Relaxed surfaces of InOs3Sc4 (Cmmm)

Miller indices refer to the conventional cell with roughly a = 6.5 Å, b = 13.1 Å, c = 3.3 Å. A slab's termination, or an adsorbate's site, needn't be the most stable one. Unless it was free, the lattice is the bulk crystal's, which may come from another functional.

A (010) slab (2 In, 6 Os and 8 Sc atoms), relaxed in r2SCAN with the first 8 atoms held:
16
Lattice="3.3109 0 0 0 6.6012 0 0 0 26.1058" pbc="T T F"
Os 0 0 10.609
Os 0 3.301 10.75
Sc 1.655 1.517 12.197
Sc 1.655 5.084 12.197
Os 0 0 13.909
In 0 3.301 13.909
Sc 1.655 1.517 15.621
Sc 1.655 5.084 15.621
In 0 0 7.154
Os 0 3.301 7.77
Sc 1.655 1.743 9.124
Sc 1.655 4.858 9.124
Os 0 3.301 17.208
Os 0 0 17.262
Sc 1.655 1.671 18.64
Sc 1.655 4.931 18.64

A (110) slab (6 In, 18 Os and 24 Sc atoms), relaxed in r2SCAN:
48
Lattice="3.3109 0 0 0 14.5071 0 0 0 32.5346" pbc="T T F"
In 0 13.85 7.25
Sc 1.655 2.308 8.39
Sc 1.655 9.715 8.363
Os 0 4.339 9.019
Os 0 11.728 9.014
Sc 1.655 6.566 9.659
Sc 1.655 13.841 9.81
Os 0 8.785 10.299
Os 0 1.541 10.436
Sc 1.655 3.767 11.029
Sc 1.655 11 11.039
Os 0 5.878 11.825
Os 0 13.105 11.919
Sc 1.655 0.693 12.546
Sc 1.655 7.939 12.45
In 0 3.026 13.375
In 0 10.254 13.386
Sc 1.655 5.377 14.104
Sc 1.655 12.595 14.151
Os 0 7.469 14.738
Os 0 0.197 14.777
Sc 1.655 2.295 15.696
Sc 1.655 9.544 15.719
Os 0 4.517 16.244
Os 0 11.748 16.291
Sc 1.655 6.721 16.816
Sc 1.655 13.969 16.839
Os 0 1.56 17.757
Os 0 8.796 17.796
Sc 1.655 3.67 18.384
Sc 1.655 10.888 18.431
In 0 6.011 19.148
In 0 13.239 19.16
Sc 1.655 1.065 19.989
Sc 1.655 8.326 20.084
Os 0 3.159 20.616
Os 0 10.386 20.71
Sc 1.655 5.265 21.496
Sc 1.655 12.497 21.506
Os 0 0.217 22.099
Os 0 7.48 22.236
Sc 1.655 2.424 22.725
Sc 1.655 9.699 22.875
Os 0 4.536 23.521
Os 0 11.926 23.515
Sc 1.655 13.957 24.145
Sc 1.655 6.549 24.172
In 0 2.414 25.285

A (130) slab (6 In, 18 Os and 24 Sc atoms), relaxed in r2SCAN:
48
Lattice="3.3109 0 0 0 23.6444 0 0 0 25.7197" pbc="T T F"
Os 0 2.655 7.887
Sc 1.655 0.609 8.047
Sc 1.655 12.218 7.988
Os 0 10.227 8.425
In 0 5.38 8.522
Os 0 22.025 8.474
Sc 1.655 8.065 8.776
Sc 1.655 19.985 8.782
In 0 17.454 9.179
Sc 1.655 14.946 9.754
Sc 1.655 3.137 9.872
Os 0 12.831 10.127
Os 0 0.997 10.349
Sc 1.655 10.544 10.499
Sc 1.655 22.411 10.53
Os 0 8.287 10.92
Os 0 20.127 11.037
Sc 1.655 6.009 11.502
Sc 1.655 17.925 11.647
Os 0 15.629 11.866
Os 0 3.808 12.068
Sc 1.655 13.471 12.39
Sc 1.655 1.683 12.527
In 0 22.881 12.832
In 0 11.056 12.887
Sc 1.655 8.611 13.193
Sc 1.655 20.466 13.329
Os 0 6.485 13.652
Os 0 18.308 13.854
Sc 1.655 16.013 14.073
Sc 1.655 4.284 14.218
Os 0 13.811 14.682
Os 0 2.007 14.8
Sc 1.655 11.526 15.19
Sc 1.655 23.394 15.22
Os 0 9.296 15.371
Os 0 21.106 15.593
Sc 1.655 7.156 15.848
Sc 1.655 18.992 15.966
In 0 16.483 16.54
Sc 1.655 2.228 16.943
Sc 1.655 13.953 16.938
In 0 4.913 17.198
Os 0 11.913 17.245
Os 0 0.066 17.295
Sc 1.655 9.684 17.673
Sc 1.655 21.719 17.732
Os 0 7.638 17.833

A (120) slab (5 In, 15 Os and 20 Sc atoms), relaxed in r2SCAN:
40
Lattice="3.3109 0 0 0 18.4711 0 0 0 24.4596" pbc="T T F"
In 0 2.54 7.305
Sc 1.655 14.022 7.416
Sc 1.655 18.293 7.528
Sc 1.655 5.299 7.59
Os 0 7.452 7.72
Sc 1.655 9.713 7.778
Os 0 16.206 7.904
Os 0 11.941 8.012
Os 0 0.329 9.703
Os 0 4.971 9.741
Sc 1.655 2.646 9.835
Sc 1.655 7.328 9.8
In 0 14.107 10.007
Sc 1.655 16.553 10.012
Os 0 9.541 10.099
Sc 1.655 11.7 10.139
Sc 1.655 0.369 11.94
Os 0 2.63 12.027
Sc 1.655 4.817 12.026
In 0 7.278 12.23
Os 0 16.514 12.23
Sc 1.655 9.74 12.433
Os 0 11.927 12.433
Sc 1.655 14.187 12.52
Sc 1.655 2.856 14.32
Os 0 5.015 14.361
Sc 1.655 16.474 14.448
In 0 0.45 14.452
Sc 1.655 11.911 14.624
Sc 1.655 7.229 14.659
Os 0 9.585 14.718
Os 0 14.228 14.756
Os 0 2.616 16.448
Os 0 16.822 16.556
Sc 1.655 4.844 16.682
Os 0 7.104 16.74
Sc 1.655 9.258 16.87
Sc 1.655 14.735 16.932
Sc 1.655 0.534 17.044
In 0 12.017 17.154

A (150) slab (5 In, 15 Os and 20 Sc atoms), relaxed in r2SCAN with the first 16 atoms held:
40
Lattice="3.3109 0 0 0 17.7219 0 0 0 28.2938" pbc="T T F"
Sc 1.655 10.009 12.003
Os 0 15.368 12.262
Sc 1.655 3.005 12.52
Os 0 8.018 12.929
Sc 1.655 13.331 13.304
In 0 0.719 13.465
Sc 1.655 5.83 13.626
Os 0 11.143 14.001
Sc 1.655 16.156 14.409
Os 0 3.793 14.668
Sc 1.655 9.152 14.926
Os 0 14.165 15.335
Sc 1.655 1.756 15.71
In 0 6.867 15.871
Sc 1.655 11.977 16.032
Os 0 17.29 16.407
Os 0 2.534 8.134
Sc 1.655 0.44 8.177
In 0 6.827 8.366
Os 0 16.449 9.399
Sc 1.655 4.2 9.527
Os 0 9.105 10.09
Sc 1.655 14.539 10.142
In 0 11.863 10.164
Os 0 1.902 10.382
Sc 1.655 7.166 10.897
Sc 1.655 17.409 11.252
Os 0 4.981 11.602
Sc 1.655 4.584 16.82
Os 0 9.929 17.161
Sc 1.655 15.25 17.248
Os 0 2.551 17.779
Sc 1.655 7.777 18.084
Sc 1.655 0.5 18.417
In 0 12.923 18.388
Os 0 5.579 18.926
Sc 1.655 10.514 19.26
Sc 1.655 3.581 19.69
Os 0 8.477 20.048
Sc 1.655 6.636 20.892
